Relaxed structures: LaPt5Sb

One point defect at a time was put into LaPt5Sb: Sb vacancy; Sb-on-Pt antisite (site 1 of 5). The perfect cell has 42 atoms. Its lattice was held, and the atoms relaxed.

A neutral Sb vacancy in LaPt5Sb (P-1), 42-atom cell, relaxed in r2SCAN:
41
Lattice="-0.0003 -9.3555 0.0089 8.1147 4.678 -0.0033 0.0013 -3.1284 10.4222" pbc="T T T"
Pt 2.711 -7.783 0.618
Pt 5.418 -3.136 0.671
Pt 8.083 1.551 0.678
Sb 2.735 -1.6 1.849
Sb 5.428 -6.195 1.934
Sb 8.069 -1.567 1.884
Pt 1.509 -8.865 2.885
Pt 2.382 -6.24 2.915
Pt 4.169 -4.132 2.898
Pt 1.501 -3.653 2.928
Pt 6.914 -3.677 2.922
Pt 5.138 -1.535 2.888
Pt 4.218 1.055 2.889
Pt 7.83 3.116 2.938
Pt 6.905 0.526 2.965
Pt 0.005 -9.34 5.175
Pt 2.674 -7.852 5.216
Pt 2.744 -4.676 5.164
Pt 0.06 -3.138 5.246
Pt 5.404 -3.05 5.23
La 2.698 -1.565 5.202
Pt 5.381 -0.035 5.173
La 0.013 -6.234 5.279
La 5.421 -6.252 5.563
Pt 2.862 -6.258 7.388
Pt 6.671 -4.038 7.408
Pt 6.689 0.916 7.413
Pt 0.156 -10.929 7.471
Pt 3.963 -8.72 7.47
Pt 3.985 -3.754 7.452
Pt 1.242 -8.412 7.633
Pt 1.262 -4.086 7.639
Pt 5.613 -1.551 7.65
Sb 2.704 -1.569 8.483
Sb 8.115 -1.569 8.575
Pt 2.991 -4.902 9.727
Pt 7.807 -4.812 9.749
Pt 5.443 -9.022 9.777
La 2.7 -7.845 10.387
La 0.033 -3.118 10.381
La 5.378 -3.102 10.382

A neutral Sb vacancy in LaPt5Sb (P-1), 42-atom cell, relaxed in PBEsol:
41
Lattice="-0.0005 -9.2822 0.0068 8.0469 4.6415 -0.003 0.0004 -3.1017 10.3545" pbc="T T T"
Pt 2.69 -7.717 0.637
Pt 5.372 -3.108 0.648
Pt 8.01 1.535 0.68
Sb 2.696 -1.574 1.841
Sb 5.376 -6.164 1.917
Sb 8.019 -1.549 1.87
Pt 1.477 -8.764 2.883
Pt 2.397 -6.187 2.913
Pt 4.132 -4.084 2.881
Pt 6.842 -3.66 2.899
Pt 1.477 -3.644 2.914
Pt 5.111 -1.531 2.871
Pt 4.167 1.015 2.89
Pt 7.786 3.094 2.921
Pt 6.833 0.539 2.951
Pt 0 -9.268 5.147
Pt 2.71 -4.634 5.141
Pt 5.34 -0.036 5.149
Pt 2.66 -7.784 5.188
La 0.01 -6.185 5.238
Pt 0.046 -3.105 5.21
Pt 5.357 -3.043 5.189
La 2.675 -1.552 5.175
La 5.372 -6.202 5.509
Pt 0.137 -10.842 7.424
Pt 3.942 -8.632 7.427
Pt 2.836 -6.205 7.35
Pt 6.617 -4 7.366
Pt 3.961 -3.738 7.405
Pt 6.636 0.906 7.373
Pt 1.246 -8.355 7.548
Pt 1.255 -4.033 7.554
Pt 5.549 -1.545 7.561
Sb 2.681 -1.554 8.437
Sb 0.001 -6.194 8.51
Pt 5.399 -9.017 9.698
Pt 2.917 -4.827 9.654
Pt 7.796 -4.74 9.671
La 2.687 -7.77 10.32
La 0.023 -3.086 10.315
La 5.333 -3.09 10.317

A neutral Sb-on-Pt antisite (site 1 of 5) in LaPt5Sb (P-1), 42-atom cell, relaxed in r2SCAN:
42
Lattice="-0.0003 -9.3555 0.0089 8.1147 4.678 -0.0033 0.0013 -3.1284 10.4222" pbc="T T T"
La 8.103 -4.681 0.014
La 5.416 -0.002 0.004
Pt 8.113 1.428 0.528
Pt 2.789 -7.777 0.652
Pt 5.347 -3.048 0.667
Sb 0.031 -6.254 1.903
Sb 5.396 -6.222 1.925
Sb 2.704 -1.554 1.924
Pt 7.898 3.115 2.651
Pt 1.486 -3.695 2.781
Pt 6.895 0.548 2.789
Pt 1.486 -8.795 2.906
Pt 2.444 -6.228 2.946
Pt 6.902 -3.687 2.9
Pt 4.172 -4.133 2.968
Pt 5.136 -1.535 2.991
Pt 4.216 1.019 2.959
Pt 8.071 -5.07 5.097
Pt 2.708 -7.805 5.223
La 0.008 -6.522 5.173
La 5.163 -6.113 5.232
Pt 2.464 -4.52 5.169
Pt 5.423 -3.136 5.219
La 2.924 -1.435 5.22
Pt 5.691 0.134 5.171
Sb 8.093 1.545 5.5
Pt 1.222 -8.352 7.432
Pt 3.9 -8.813 7.481
Pt 2.974 -6.25 7.483
Pt 6.633 -4.118 7.474
Pt 3.94 -3.679 7.482
Pt 5.645 -1.564 7.46
Pt 0.258 -10.881 7.693
Pt 1.247 -4.127 7.664
Pt 6.591 1.001 7.702
Sb 8.07 -1.573 8.444
Sb 2.727 -1.599 8.54
Sb 5.418 -6.183 8.553
Pt 0.042 -9.17 9.806
Pt 2.82 -4.737 9.821
Pt 5.252 -0.099 9.816
La 2.729 -7.788 10.411

A neutral Sb-on-Pt antisite (site 1 of 5) in LaPt5Sb (P-1), 42-atom cell, relaxed in PBEsol:
42
Lattice="-0.0005 -9.2822 0.0068 8.0469 4.6415 -0.003 0.0004 -3.1017 10.3545" pbc="T T T"
La 8.032 -4.646 0.004
La 5.363 -0.005 0.007
Pt 0.011 -3.219 0.57
Pt 2.744 -7.721 0.657
Pt 5.314 -3.04 0.669
Sb 0.022 -6.202 1.888
Sb 5.349 -6.176 1.9
Sb 2.684 -1.541 1.904
Pt 7.832 3.099 2.687
Pt 1.472 -3.661 2.836
Pt 6.831 0.557 2.824
Pt 1.464 -8.716 2.894
Pt 2.435 -6.176 2.923
Pt 4.133 -4.084 2.944
Pt 6.836 -3.667 2.891
Pt 4.17 0.995 2.932
Pt 5.115 -1.527 2.963
La 0.003 -6.43 5.15
Pt 8.02 -4.92 5.093
Pt 2.685 -7.741 5.183
La 5.151 -6.08 5.189
Pt 2.54 -4.558 5.155
Pt 5.374 -3.11 5.187
La 2.881 -1.444 5.184
Pt 5.54 0.094 5.153
Sb 8.025 1.554 5.369
Pt 3.877 -8.73 7.426
Pt 1.219 -8.3 7.377
Pt 2.93 -6.205 7.431
Pt 6.582 -4.074 7.419
Pt 3.913 -3.661 7.437
Pt 5.591 -1.557 7.414
Pt 0.24 -10.804 7.614
Pt 1.231 -4.084 7.55
Pt 6.551 0.984 7.595
Sb 8.015 -1.558 8.412
Sb 5.371 -6.146 8.493
Sb 2.698 -1.578 8.484
Pt 0.034 -9.099 9.727
Pt 2.758 -4.687 9.734
Pt 5.237 -0.089 9.728
La 2.709 -7.73 10.355
